Relaxed crystal structures

LiAg2 (I4/mmm), relaxed in r2SCAN:
{"group": "I4/mmm", "cell": {"a": 3.253, "c": 9.17}, "sites": [["Li", "2a", 0, 0, 0], ["Ag", "4e", 0, 0, 0.3413]]}

MgAg2 (I4/mmm), relaxed in r2SCAN:
{"group": "I4/mmm", "cell": {"a": 3.369, "c": 9.346}, "sites": [["Mg", "2a", 0, 0, 0], ["Ag", "4e", 0, 0, 0.335]]}

Li2Pd (I4/mmm), relaxed in PBEsol:
{"group": "I4/mmm", "cell": {"a": 3.064, "c": 8.764}, "sites": [["Pd", "2a", 0, 0, 0], ["Li", "4e", 0, 0, 0.3445]]}

PtBe2 (I4/mmm), relaxed in PBEsol:
{"group": "I4/mmm", "cell": {"a": 2.844, "c": 7.633}, "sites": [["Pt", "2a", 0, 0, 0], ["Be", "4e", 0, 0, 0.3263]]}

CaAg2 (I4/mmm), relaxed in r2SCAN:
{"group": "I4/mmm", "cell": {"a": 3.68, "c": 9.747}, "sites": [["Ca", "2a", 0, 0, 0], ["Ag", "4e", 0, 0, 0.3181]]}

ScAg2 (I4/mmm), relaxed in PBEsol:
{"group": "I4/mmm", "cell": {"a": 3.504, "c": 8.804}, "sites": [["Sc", "2a", 0, 0, 0], ["Ag", "4e", 0, 0, 0.3332]]}

CrSi2 (I4/mmm), relaxed in r2SCAN:
{"group": "I4/mmm", "cell": {"a": 3.054, "c": 7.472}, "sites": [["Cr", "2a", 0, 0, 0], ["Si", "4e", 0, 0, 0.3374]]}

Mg2Rh (I4/mmm), relaxed in PBEsol:
{"group": "I4/mmm", "cell": {"a": 3.168, "c": 10.039}, "sites": [["Rh", "2a", 0, 0, 0], ["Mg", "4e", 0, 0, 0.3566]]}

IrBe2 (I4/mmm), relaxed in PBEsol:
{"group": "I4/mmm", "cell": {"a": 2.843, "c": 7.386}, "sites": [["Ir", "2a", 0, 0, 0], ["Be", "4e", 0, 0, 0.3349]]}

RhZn2 (I4/mmm), relaxed in r2SCAN:
{"group": "I4/mmm", "cell": {"a": 3.052, "c": 8.668}, "sites": [["Rh", "2a", 0, 0, 0], ["Zn", "4e", 0, 0, 0.3361]]}
